Relaxed surfaces of LaSrMgHfO5F (P21)

Miller indices refer to the conventional cell with roughly a = 5.7 Å, b = 5.7 Å, c = 8.1 Å, beta = 90.0°. A slab's termination, or an adsorbate's site, needn't be the most stable one. Unless it was free, the lattice is the bulk crystal's, which may come from another functional.

A (001) slab (4 F, 4 Hf, 4 La, 4 Mg, 20 O and 4 Sr atoms), relaxed in r2SCAN:
40
Lattice="5.7051 0 0 0 5.7532 0 0 0 31.8641" pbc="T T F"
F 1.912 0.075 7.79
Sr 4.218 5.639 8.303
O 0.04 4.272 9.475
O 5.539 1.309 9.567
Hf 1.341 0.023 9.864
Mg 4.41 2.883 10.047
O 3.008 4.438 10.215
O 2.835 1.487 10.298
La 1.611 3.018 11.811
O 0.931 5.621 11.842
La 4.219 0.133 11.928
O 4.915 2.782 11.939
O 2.757 1.6 13.459
O 3.03 4.422 13.459
Hf 4.4 2.872 13.85
Mg 1.425 5.744 13.824
O 5.566 1.273 14.302
O 0.172 4.165 14.315
F 2.047 0.112 15.879
Sr 1.376 2.682 15.875
F 3.839 2.988 15.985
Sr 4.51 5.558 15.989
O 0.009 1.288 17.55
O 0.32 4.15 17.562
Mg 4.461 2.867 18.04
Hf 1.487 5.749 18.014
O 2.856 1.546 18.405
O 3.129 4.477 18.405
La 1.667 3.01 19.936
O 0.972 5.659 19.925
O 4.955 2.745 20.022
La 4.276 0.141 20.053
O 2.878 1.561 21.649
O 3.052 4.364 21.566
Mg 1.477 0.006 21.817
Hf 4.546 2.899 22
O 0.347 4.185 22.297
O 0.141 1.395 22.389
Sr 1.668 2.763 23.561
F 3.974 2.952 24.074

A (001) slab (4 F, 4 Hf, 4 La, 4 Mg, 20 O and 4 Sr atoms), relaxed in r2SCAN with the first 14 atoms held:
40
Lattice="5.7051 0 0 0 5.7532 0 0 0 30.2059" pbc="T T F"
O 2.774 1.606 13.487
O 3.07 4.45 13.482
Hf 4.422 2.876 13.83
Mg 1.446 0.003 13.858
O 5.59 1.286 14.312
O 0.216 4.148 14.293
F 2.035 0.118 15.894
Sr 1.385 2.683 15.91
F 3.851 2.994 15.97
Sr 4.502 5.559 15.954
O 5.67 1.271 17.571
O 0.296 4.162 17.552
Mg 4.44 2.88 18.006
Hf 1.464 5.753 18.034
F 1.981 0.163 7.821
F 3.876 3.037 7.894
Sr 1.512 2.671 8.079
Sr 4.34 5.48 8.087
O 5.617 1.256 9.417
O 0.263 4.164 9.429
Mg 4.394 2.858 9.913
Hf 1.42 0.003 9.976
O 2.702 1.636 10.238
O 3.099 4.54 10.225
O 4.899 2.734 11.871
O 0.934 5.628 11.881
La 4.232 0.162 12.016
La 1.588 3.039 12.01
O 2.751 1.643 18.25
O 3.16 4.552 18.233
O 1.024 5.665 19.922
O 4.88 2.819 19.959
La 4.303 0.086 20.069
La 1.625 2.958 20.062
O 2.921 1.497 21.498
O 3.019 4.353 21.495
Mg 1.5 0.011 21.89
Hf 4.479 2.888 21.893
O 0.048 1.37 22.133
O 0.179 4.263 22.138

A (11-1) slab (6 F, 6 Hf, 6 La, 6 Mg, 30 O and 6 Sr atoms), relaxed in r2SCAN with the first 24 atoms held:
60
Lattice="8.1023 0 0 4.0426 9.0528 0 0 0 26.2911" pbc="T T F"
O 5.098 0.048 11.21
Mg 7.106 0.553 11.245
O 1.076 0.968 11.243
O 3.315 4.635 11.433
F 3.542 7.637 11.865
La 9.375 3.219 12.163
La 5.155 3.297 12.314
O 9.207 6.173 12.643
F 6.863 7.902 12.555
O 3.305 1.783 12.839
Mg 7.197 5.861 13.031
Hf 3.056 5.875 13.12
O 6.917 1.058 13.244
O 5.126 5.631 13.409
O 7.474 3.893 13.513
Sr 9.143 8.525 13.747
Sr 4.905 8.648 13.895
O 2.63 4.272 14.216
O 11.006 7.174 14.659
O 1.08 1.88 14.824
Hf 7.224 2.369 14.765
Mg 3.088 2.385 14.858
O 5.161 2.8 14.856
O 7.4 6.467 15.046
O 7.286 2.546 7.963
F 7.625 5.775 8.33
La 5.497 1.441 8.787
La 0.97 1.335 8.864
O 5.111 4.097 9.037
F 2.836 5.907 8.988
O 7.284 0.002 9.271
Hf 7.107 4.1 9.378
Mg 3.143 4.055 9.555
O 6.693 8.399 9.577
O 3.369 2.041 9.826
O 9.178 3.67 9.774
Sr 4.983 6.663 9.935
Sr 8.968 6.759 10.181
O 6.678 2.448 10.647
O 6.908 5.32 11.004
Hf 3.133 0.511 11.133
F 3.472 0.422 15.415
La 5.389 5.167 15.784
La 9.152 5.283 15.919
O 5.159 7.894 16.34
F 7.058 0.678 16.356
O 7.381 3.515 16.499
Mg 11.241 7.634 16.531
O 3.061 2.91 16.819
O 9.232 7.672 16.803
Hf 7.161 7.741 16.93
O 3.29 5.703 17.214
Sr 1.174 1.46 17.347
Sr 4.94 1.392 17.389
O 6.94 5.953 17.703
O 3.031 0.21 18.163
Hf 3.178 4.111 18.307
Mg 7.19 4.186 18.372
O 5.126 3.606 18.636
O 9.297 3.854 18.666

A (11-2) slab (8 F, 8 Hf, 8 La, 8 Mg, 40 O and 8 Sr atoms), relaxed in r2SCAN with the first 32 atoms held:
80
Lattice="8.1023 0 0 0.0254 11.4687 0 0 0 26.6077" pbc="T T F"
O 5.19 10.887 11.432
Sr 5.1 1.998 11.738
O 5.161 5.506 11.742
Sr 0.863 2.162 11.84
Hf 7.224 5.068 11.792
Mg 3.088 5.113 11.875
La 5.357 7.933 11.907
Mg 3.18 10.713 11.899
O 1.08 4.623 12.002
La 1.138 8.054 12.026
Hf 7.141 10.754 11.978
O 1.108 10.614 12.33
O 6.963 1.003 13.029
O 7.39 6.783 13.001
O 3.457 8.998 12.975
F 3.584 3.44 13.084
O 6.716 9.578 13.524
O 3.357 0.454 13.62
O 2.9 6.222 13.614
F 6.906 3.909 13.655
O 1.147 2.295 14.284
Sr 1.083 4.875 14.59
Hf 3.207 7.945 14.644
O 1.144 8.383 14.594
Sr 4.948 5.039 14.692
Mg 7.174 7.99 14.727
Mg 7.239 2.121 14.751
Hf 3.098 2.162 14.83
La 1.34 10.81 14.759
O 5.166 7.5 14.854
La 5.223 10.931 14.878
O 5.168 2.023 15.182
O 2.933 0.273 8.106
O 7.071 4.267 8.145
O 3.16 5.904 8.14
F 6.977 9.659 8.062
O 1.09 7.936 8.657
Sr 1.072 10.46 8.85
O 5.131 1.883 9.039
Hf 3.079 1.98 9.007
O 1.104 2.496 8.953
Mg 7.112 2.485 9.033
La 1.086 4.946 8.987
Sr 4.988 10.675 8.994
La 5.19 5.065 9.147
Hf 3.028 7.673 9.144
Mg 7.219 7.975 9.144
O 5.147 7.71 9.325
F 7.56 0.497 10.143
O 3.307 3.777 10.128
O 2.958 9.52 10.117
O 7.458 6.198 10.169
F 2.864 1.017 10.826
O 6.942 3.311 10.846
O 2.688 6.741 10.802
O 7.371 9.042 10.825
O 7.502 0.425 15.791
O 3.002 3.92 15.804
F 7.555 6.265 15.826
O 3.334 9.662 15.804
O 2.712 0.966 16.374
O 7.387 3.435 16.483
O 7.044 9.202 16.516
F 2.955 6.781 16.613
O 5.177 11.211 17.433
O 5.233 5.057 17.492
Sr 5.203 7.911 17.497
Mg 3.175 10.712 17.5
Hf 7.289 11.025 17.514
La 5.245 2.28 17.586
Mg 3.167 4.764 17.603
Hf 7.287 5.255 17.592
Sr 1.07 8.155 17.624
La 1.186 2.37 17.718
O 1.141 10.609 17.742
O 1.131 4.853 17.951
O 7.288 1.318 18.534
O 3.289 2.965 18.502
O 7.232 6.983 18.461
F 3.314 9.016 18.545

A (10-1) slab (6 F, 6 Hf, 6 La, 6 Mg, 30 O and 6 Sr atoms), relaxed in r2SCAN:
60
Lattice="5.7532 0 0 0 9.9214 0 0 0 31.0033" pbc="T T F"
F 0.037 4.224 7.995
Mg 0.077 2.58 8.907
O 5.555 0.654 9.21
Sr 5.579 6.001 9.661
O 1.313 7.889 9.848
La 3.113 0.655 9.928
O 1.678 2.683 9.984
O 4.16 8.23 10.122
O 4.406 2.938 10.185
Hf 0.069 9.158 10.591
Hf 2.874 3.984 11.056
O 1.287 5.171 11.486
O 1.596 0.278 11.714
O 4.163 5.394 11.7
Sr 2.685 7.354 11.827
O 4.483 0.461 11.95
La 0.162 2.326 12.05
F 0.125 7.72 12.411
O 2.766 2.86 12.629
Mg 5.735 5.722 13.044
Mg 2.881 0.9 13.259
O 5.609 3.84 13.948
F 2.982 8.832 13.877
Sr 5.556 9.191 14.348
O 1.575 6.178 14.421
O 1.246 1.298 14.463
La 3.014 4.21 14.576
O 4.412 6.363 14.623
O 4.149 1.444 14.779
Hf 5.728 2.514 15.456
Hf 2.852 7.432 15.548
O 1.273 8.502 16.224
O 1.536 3.583 16.38
La 0.138 5.736 16.427
O 4.123 8.648 16.541
O 4.451 3.769 16.582
Sr 2.68 0.755 16.656
F 0.106 1.115 17.126
O 2.732 6.106 17.055
Mg 0.005 9.046 17.744
Mg 2.858 4.224 17.96
O 5.642 7.086 18.375
F 3.002 2.226 18.592
La 3.039 7.621 18.953
O 1.606 9.485 19.053
Sr 5.562 2.592 19.176
O 1.287 4.552 19.304
O 4.473 9.668 19.29
O 4.163 4.775 19.517
Hf 5.75 5.962 19.947
Hf 2.946 0.789 20.413
O 1.529 7.009 20.819
O 1.283 1.717 20.882
O 4.554 7.263 21.019
La 0.237 9.291 21.076
O 4.19 2.057 21.155
Sr 2.703 3.945 21.342
O 2.679 9.292 21.794
Mg 2.954 7.366 22.096
F 2.913 5.722 23.008

A (112) slab (8 F, 8 Hf, 8 La, 8 Mg, 40 O and 8 Sr atoms), relaxed in r2SCAN with the first 32 atoms held:
80
Lattice="8.1023 0 0 -0.1104 11.408 0 0 0 26.7061" pbc="T T F"
O 5.055 0.571 11.471
O 5.015 5.946 11.727
Sr 4.947 9.389 11.715
Mg 7.086 6.377 11.827
Hf 3.096 0.779 11.918
La 5.247 3.516 11.914
Hf 2.946 6.297 11.868
Sr 0.71 9.287 11.878
Mg 7.063 0.696 11.962
La 1.028 3.397 12.035
O 0.994 6.843 12.003
O 1.034 0.827 12.355
O 3.346 2.444 12.975
O 7.289 4.651 13.032
O 6.764 10.362 13.065
F 3.431 8.039 13.152
O 6.605 1.894 13.554
O 2.793 5.24 13.582
F 6.753 7.466 13.619
O 3.152 10.973 13.627
O 0.927 9.117 14.339
O 0.998 3.084 14.594
Sr 0.93 6.528 14.582
Hf 7.031 3.436 14.735
Mg 3.069 3.515 14.695
Sr 4.795 6.426 14.746
La 1.23 0.654 14.781
Mg 2.935 9.242 14.829
Hf 7.071 9.325 14.785
La 5.113 0.535 14.902
O 5.079 3.981 14.87
O 5.008 9.373 15.222
F 6.879 1.656 7.976
O 6.86 7.189 8.097
O 2.827 11.069 8.072
O 3.035 5.485 8.151
O 0.94 3.426 8.605
Sr 1.126 0.767 8.749
Sr 4.823 0.618 8.929
La 1.155 6.364 9.018
O 0.933 8.853 9.01
Hf 6.995 8.868 9.05
Mg 2.933 9.384 9.013
Mg 2.914 3.66 9.117
La 4.942 6.21 9.145
O 5.089 9.533 9.106
Hf 7.154 3.412 9.158
O 5.074 3.659 9.294
O 7.348 5.155 10.109
O 2.791 1.874 10.213
O 3.184 7.539 10.171
F 7.425 10.891 10.171
O 7.253 2.398 10.812
O 2.545 4.71 10.771
O 6.824 8.091 10.809
F 2.71 10.3 10.865
O 2.815 7.502 15.83
O 7.322 10.986 15.827
O 3.207 1.829 15.887
F 7.425 5.247 15.869
O 6.914 2.314 16.443
O 2.514 10.552 16.442
O 7.186 8.095 16.492
F 2.781 4.676 16.723
O 4.98 6.422 17.435
O 5.023 0.299 17.492
Hf 3.031 0.808 17.529
Mg 7.162 0.542 17.571
Sr 5.138 3.747 17.574
Mg 7.11 6.246 17.634
Hf 2.956 6.75 17.6
La 5.209 9.231 17.637
La 0.834 9.226 17.732
O 1.053 0.94 17.839
Sr 0.757 3.507 17.807
O 0.986 6.653 17.926
O 7.018 4.543 18.548
O 3.119 8.468 18.533
O 7.092 10.133 18.572
F 3.268 2.52 18.715

A (001) slab (8 F, 8 Hf, 8 La, 8 Mg, 40 O and 8 Sr atoms), relaxed in r2SCAN:
80
Lattice="5.7532 0 0 0 11.4103 0 0 0 31.8641" pbc="T T F"
F 0.132 9.473 7.748
F 3.047 7.534 7.771
Sr 5.518 7.096 8.222
Sr 2.755 9.856 8.232
O 4.24 5.453 9.435
O 1.389 0.083 9.45
O 1.203 5.794 9.564
O 4.11 11.201 9.591
Mg 2.861 6.888 9.809
Hf 0.022 10.153 9.873
Hf 5.738 4.265 10.04
Mg 2.869 1.346 10.051
O 4.501 8.386 10.12
O 1.587 8.663 10.143
O 1.496 2.879 10.441
O 4.391 2.701 10.463
La 0.187 7.24 11.833
O 5.677 10.444 11.847
La 0.114 1.48 11.946
La 2.989 4.103 11.905
O 5.628 4.823 11.905
O 2.771 6.548 11.856
La 3.066 9.799 11.869
O 2.732 0.761 11.96
O 4.459 8.348 13.427
O 1.616 8.639 13.449
O 4.42 2.651 13.533
O 1.573 2.917 13.52
Hf 2.889 6.991 13.797
Mg 0.014 9.962 13.843
Hf 2.858 1.28 13.864
Mg 5.746 4.268 13.873
O 4.158 5.507 14.301
O 1.305 5.818 14.286
O 4.155 11.193 14.276
O 1.279 0.103 14.353
F 0.121 3.678 15.924
Sr 2.697 4.332 15.908
F 2.998 7.551 15.94
F 0.109 9.364 15.865
Sr 2.681 10.015 15.907
Sr 5.558 1.214 15.957
F 2.985 1.865 15.999
Sr 5.573 6.897 15.956
O 4.155 11.126 17.511
O 1.279 0.036 17.588
O 4.182 5.411 17.578
O 1.281 5.722 17.563
Mg 2.891 1.267 18.021
Mg 2.869 6.961 17.991
Hf 5.734 9.949 18
Hf 0.012 4.238 18.067
O 4.449 8.312 18.344
O 1.544 8.578 18.332
O 4.492 2.591 18.415
O 1.583 2.881 18.437
La 2.99 9.749 19.918
O 5.609 10.468 19.904
O 2.8 0.785 20.018
La 0.189 1.43 19.995
La 3.063 3.989 20.032
O 5.647 4.681 20.008
O 2.752 6.406 19.959
La 0.112 7.127 19.959
O 4.372 8.351 21.423
O 1.515 8.529 21.401
O 4.464 2.566 21.721
O 1.624 2.843 21.744
Hf 2.861 6.964 21.824
Mg 5.746 9.883 21.813
Hf 2.898 1.077 21.991
Mg 5.738 4.341 22.055
O 1.233 0.028 22.273
O 4.08 5.435 22.3
O 1.363 5.776 22.429
O 4.266 11.146 22.414
Sr 5.631 1.373 23.632
Sr 2.642 4.133 23.642
F 3.009 1.756 24.116
F 0.171 3.695 24.093
